Relaxed point defects in La3Nb2N6 (I4/mmm)

Each is one defect in a periodic cell, named by the atoms that it adds and removes. Nearby atoms may have rearranged, and its site needn't be the most stable one. Unless it was free, the lattice is the bulk crystal's, which may come from another functional.

One interstitial He atom (HeLa6N12Nb4), relaxed in r2SCAN with the lattice free:
23
Lattice="4.1033 4.1034 0 4.1036 -4.1037 0 -10.2591 10.2593 -10.0479" pbc="T T T"
La -6.145 6.162 -10.003
La -6.162 10.248 -10.003
N -6.154 8.205 -8.358
N -4.102 6.153 -8.281
N -4.102 10.256 -8.29
N -2.05 8.205 -8.213
Nb -4.096 8.206 -7.957
Nb -0.004 8.203 -7.957
La -2.051 6.03 -6.412
La -6.153 6.276 -6.412
N -3.885 4.099 -6.041
N -0.215 4.103 -6.041
He 2.053 4.101 -4.978
N -2.051 2.267 -3.917
N -2.049 5.936 -3.917
La 0.125 -0.001 -3.546
La -0.121 4.1 -3.546
Nb 6.155 2.043 -2.001
Nb 2.055 2.055 -2.001
N 0.002 2.049 -1.676
N 4.105 2.049 -1.668
N 2.053 4.101 -1.745
N 2.054 -0.003 -1.599
